Relaxed structures: I4/mmm In(101) on Fm-3m Al(100)

5 cells of In(101) on 6 of Al(100), with [10-1] along [011]; the film is strained by +2.1% and −2.4% in the plane and +0.6% along its normal. The learned potential PET-MAD placed the film on the substrate, for up to three pairs of terminations. DFT then relaxed up to 6 Å on each side of the interface, with the rest of the substrate held and the rest of the film rigid, and the same atoms of each slab alone.

The interface (Al36In25), relaxed in r2SCAN+rVV10:
61
Lattice="-5.6254 0 0 -2.8127 -8.4381 0 0 0 38.4" pbc="T T F"
Al -7.034 -7.035 7.623
Al -4.221 -7.035 7.623
Al -4.221 -4.223 7.623
Al -1.409 -4.223 7.623
Al -4.221 -1.41 7.623
Al -1.409 -1.41 7.623
Al -5.628 -5.627 9.653
Al -2.815 -5.627 9.653
Al -5.628 -2.814 9.653
Al -2.815 -2.814 9.653
Al -2.815 -0.002 9.653
Al -0.003 -0.002 9.653
Al -7.032 -7.032 11.667
Al -4.219 -7.032 11.667
Al -4.219 -4.219 11.667
Al -1.407 -4.219 11.667
Al -4.219 -1.407 11.667
Al -1.407 -1.407 11.667
Al -5.628 -8.435 13.657
Al -2.814 -8.437 13.658
Al -5.628 -5.627 13.657
Al -2.813 -5.63 13.658
Al -5.627 -2.813 13.656
Al -2.814 -2.814 13.657
Al -7.04 -7.029 15.692
Al -4.23 -7.031 15.716
Al -4.229 -4.22 15.698
Al -1.414 -4.228 15.683
Al -4.228 -1.397 15.682
Al -1.415 -1.407 15.692
Al -5.644 -2.805 17.642
Al -2.832 -2.812 17.636
Al -5.649 -5.611 17.687
Al -2.834 -5.623 17.674
Al -2.834 -0.003 17.674
Al -0.019 -0.007 17.666
In -7.028 -7.088 20.04
In -1.404 -3.769 20.092
In -4.203 -1.992 20.138
In -4.209 -5.408 20.287
In -1.396 -0.359 20.257
In -4.792 -7.133 22.936
In -1.96 -5.426 22.863
In -4.795 -3.713 22.899
In -1.984 -2.081 22.889
In -4.775 -0.34 22.867
In -7.872 -7.701 25.789
In -5.059 -6.013 25.789
In -2.247 -4.326 25.789
In -5.059 -2.638 25.789
In -2.247 -0.95 25.789
In -6.007 -7.71 28.423
In -3.194 -6.022 28.423
In -6.007 -4.334 28.423
In -3.194 -2.647 28.423
In -0.381 -0.959 28.423
In -4.114 -7.695 31.123
In -6.927 -6.007 31.123
In -4.114 -4.319 31.123
In -1.301 -2.632 31.123
In -4.114 -0.944 31.123

The strained slab of I4/mmm In(101) alone (In25), relaxed in r2SCAN+rVV10:
25
Lattice="-5.6254 0 0 -2.8127 -8.4381 0 0 0 24" pbc="T T F"
In -6.79 -7.07 6.604
In -3.976 -5.382 6.606
In -6.786 -3.694 6.608
In -3.973 -2.007 6.605
In -1.163 -0.318 6.606
In -4.774 -7.082 9.302
In -1.96 -5.396 9.302
In -4.773 -3.707 9.302
In -1.961 -2.019 9.303
In -4.773 -0.333 9.301
In -2.878 -7.096 11.998
In -5.691 -5.408 11.998
In -2.878 -3.72 11.998
In -5.691 -2.033 11.998
In -2.878 -0.345 11.998
In -6.638 -7.104 14.632
In -3.826 -5.417 14.632
In -6.638 -3.729 14.632
In -3.826 -2.042 14.632
In -1.013 -0.354 14.632
In -4.746 -7.09 17.332
In -1.933 -5.402 17.332
In -4.746 -3.714 17.332
In -1.933 -2.027 17.332
In -4.746 -0.339 17.332
